Relaxed surfaces of SbAs4Ga5 (I-4)

Miller indices refer to the conventional cell with roughly a = 9.1 Å, c = 5.7 Å. A slab's termination, or an adsorbate's site, needn't be the most stable one. Unless it was free, the lattice is the bulk crystal's, which may come from another functional.

A (120) slab (24 As, 30 Ga and 6 Sb atoms), relaxed in r2SCAN+rVV10:
60
Lattice="5.7385 0 0 0 20.2776 0 0 0 24.5982" pbc="T T F"
Sb 2.78 14.193 6.814
As 2.757 2.116 7.005
As 2.818 6.061 7.025
As 2.777 18.255 6.983
As 2.794 10.078 7.051
Ga 3.866 0.05 7.612
Ga 3.994 4.056 7.742
Ga 4.039 12.059 7.665
Ga 4.062 16.321 7.657
Ga 3.954 8.078 7.751
Ga 1.474 6.093 9.098
Ga 1.478 14.19 9.144
Ga 1.619 2.141 9.196
Ga 1.545 10.112 9.178
Ga 1.629 18.16 9.168
Sb 0.106 0.009 9.281
As 0.104 4.067 9.318
As 0.102 8.124 9.271
As 0.114 12.129 9.257
As 0.107 16.228 9.299
As 2.957 10.124 11.22
Ga 4.306 12.175 11.192
As 2.942 14.224 11.156
As 2.953 2.05 11.291
Sb 2.938 6.082 11.284
Ga 4.482 8.194 11.33
Ga 4.394 16.213 11.31
As 2.941 18.215 11.263
Ga 4.482 3.977 11.39
Ga 4.292 20.274 11.409
Ga 1.613 14.273 13.208
Ga 1.423 18.253 13.19
As 0.072 0.034 13.335
Ga 1.525 2.037 13.289
Ga 1.612 10.056 13.269
Sb 0.069 12.167 13.314
As 0.084 16.2 13.307
As 0.073 4.026 13.443
Ga 1.437 6.075 13.406
As 0.088 8.126 13.378
As 2.976 2.022 15.299
As 2.983 6.121 15.342
As 2.971 10.126 15.328
As 2.973 14.183 15.28
Sb 2.975 18.24 15.317
Ga 4.499 0.09 15.43
Ga 4.414 8.138 15.421
Ga 4.489 16.109 15.403
Ga 4.347 4.06 15.454
Ga 4.344 12.157 15.5
Ga 1.085 10.172 16.847
Ga 1.193 1.929 16.941
Ga 1.17 6.191 16.933
Ga 1.125 14.194 16.856
Ga 0.997 18.2 16.986
As 5.663 8.172 17.547
As 5.687 12.189 17.573
As 5.627 16.134 17.593
As 5.646 20.272 17.615
Sb 5.649 4.056 17.784

A (312) slab (24 As, 30 Ga and 6 Sb atoms), relaxed in r2SCAN+rVV10 with the first 20 atoms held:
60
Lattice="7.025 0 0 2.3374 16.5595 0 0 0 24.6412" pbc="T T F"
Ga 5.911 4.161 11.197
As 1.189 3.341 11.304
As 5.877 6.61 11.328
Ga 3.526 7.326 11.291
Sb 3.509 9.937 11.309
Ga 8.076 10.813 11.332
As 8.171 13.257 11.283
Ga 5.85 14.077 11.309
As 5.826 16.538 11.321
Ga 1.212 0.886 11.416
Ga 2.396 14.098 13.225
Ga 4.698 0.703 13.32
Sb 4.681 3.314 13.337
As 2.318 6.635 13.311
Ga 7.022 7.454 13.337
As 6.998 9.915 13.349
As 4.698 13.278 13.332
Ga 2.223 4.191 13.36
Ga 4.721 10.823 13.445
As 2.361 16.547 13.357
Sb 6.011 6.753 6.906
As 3.709 0.086 7.039
As 3.569 10.044 7.019
As 1.366 3.423 7.055
As 8.274 13.294 7.053
Ga 1.599 1.089 7.616
Ga 6.205 4.26 7.679
Ga 3.728 7.732 7.723
Ga 8.489 10.99 7.744
Ga 6.173 14.319 7.742
Ga 4.69 10.767 9.102
Ga 4.547 0.838 9.245
Ga 2.324 4.131 9.222
Ga 2.301 13.92 9.196
As 4.647 3.299 9.259
As 2.287 6.596 9.311
Ga 6.996 7.46 9.289
As 6.986 9.929 9.309
As 4.667 13.217 9.292
Sb 9.346 16.532 9.29
As 5.83 6.612 15.331
As 5.809 16.554 15.344
Ga 1.142 0.82 15.415
As 1.134 3.288 15.367
Ga 3.502 7.425 15.361
As 3.481 9.898 15.372
Ga 8.151 10.616 15.421
Sb 8.162 13.228 15.354
Ga 5.704 14.109 15.438
Ga 5.866 4.151 15.545
Ga 5.04 1.038 16.886
Ga 2.699 4.259 16.94
Ga 7.231 7.727 16.948
Ga 4.96 11.016 16.921
Ga 2.733 14.376 17.026
As 0.167 0.158 17.588
As 4.822 3.336 17.631
As 7.083 10.042 17.58
As 4.827 13.345 17.616
Sb 2.499 6.74 17.743

A (100) slab (24 As, 30 Ga and 6 Sb atoms), relaxed in r2SCAN+rVV10 with the first 24 atoms held:
60
Lattice="9.0684 0 0 0 11.4769 0 0 0 27.8826" pbc="T T F"
Ga 0 1.435 11.674
Sb 4.534 2.869 11.674
Ga 0 7.173 11.674
Sb 4.534 8.608 11.674
Ga 6.426 4.396 12.626
As 1.779 5.734 12.58
Ga 6.426 10.134 12.626
As 1.779 11.472 12.58
As 8.163 2.874 13.454
As 8.163 8.612 13.454
Ga 3.583 1.343 13.566
Ga 3.583 7.081 13.566
Ga 0.952 4.212 14.317
Ga 0.952 9.95 14.317
As 5.44 0.005 14.429
As 5.44 5.743 14.429
Ga 7.177 1.527 15.257
As 2.755 2.865 15.303
Ga 7.177 7.265 15.257
As 2.755 8.603 15.303
Sb 0 0 16.208
Ga 4.534 4.304 16.208
Sb 0 5.738 16.208
Ga 4.534 10.042 16.208
Sb 8.46 0.534 7.054
As 6.705 2.464 7.796
As 6.452 8.46 7.847
Ga 4.262 9.387 7.973
Ga 1.476 1.161 8.449
Ga 2.585 7.668 8.569
As 3.706 5.567 8.698
As 3.621 0.089 8.888
Ga 7.963 10.072 8.902
Ga 7.955 3.801 9.343
Ga 5.579 1.425 9.75
Ga 5.476 7.058 9.66
As 0.787 8.687 9.854
As 1.036 2.959 10.001
Ga 2.797 4.566 10.698
As 7.282 5.716 10.719
Ga 2.607 10.147 10.723
As 7.267 11.466 10.803
As 6.335 8.595 17.08
Ga 1.743 1.688 17.186
As 6.322 2.848 17.164
Ga 1.92 7.288 17.159
As 3.498 0.086 17.89
As 3.747 5.825 18.021
Ga 8.023 10.031 18.134
Ga 8.128 4.191 18.22
Ga 5.646 0.932 18.541
Ga 5.645 7.201 18.981
As 0.911 8.699 19.003
As 0.83 2.698 19.178
Ga 1.951 4.799 19.303
Ga 3.057 9.769 19.443
Ga 0.272 6.517 19.909
As 7.152 5.587 20.037
As 6.897 11.071 20.087
Sb 5.145 9.138 20.831

A (211) slab (16 As, 20 Ga and 4 Sb atoms), relaxed in r2SCAN+rVV10 with the first 14 atoms held:
40
Lattice="7.025 0 0 3.5093 10.1415 0 0 0 27.2586" pbc="T T F"
Ga 2.341 4.056 11.622
As 4.661 3.249 11.76
Ga 4.566 0.864 12.297
Sb 0 0 12.45
Ga 3.526 7.581 12.955
As 5.877 6.886 13.134
Ga 5.911 4.46 13.495
As 8.214 3.678 13.764
Ga 1.212 1.295 14.365
As 3.489 0.387 14.453
Ga 7.022 8.114 14.934
As 9.343 7.307 15.072
Ga 2.223 4.922 15.609
Sb 4.681 4.058 15.762
As 8.517 5.806 7.397
As 4.625 2.615 7.647
Ga 2.483 3.7 8.225
As 3.504 9.464 8.157
Ga 4.912 0.447 8.71
Sb 6.14 6.109 8.831
Ga 3.009 7.164 8.841
Ga 5.819 3.604 9.598
As 1.083 2.73 9.917
Ga 1.147 0.282 10.11
As 6.99 9.725 10.488
Ga 7.083 7.291 10.993
As 2.394 6.471 11.148
Ga 4.599 1.497 16.311
As 6.985 0.776 16.413
Ga 3.487 8.51 16.904
As 5.838 7.733 17.064
Ga 5.897 5.369 17.731
As 8.182 4.455 17.767
Ga 0.811 2.06 18.317
Ga 7.303 9.006 18.503
As 3.364 1.252 18.553
Ga 2.78 5.64 19.121
Ga 5.408 2.55 19.331
Sb 9.614 8.249 19.425
As 4.917 4.888 19.947
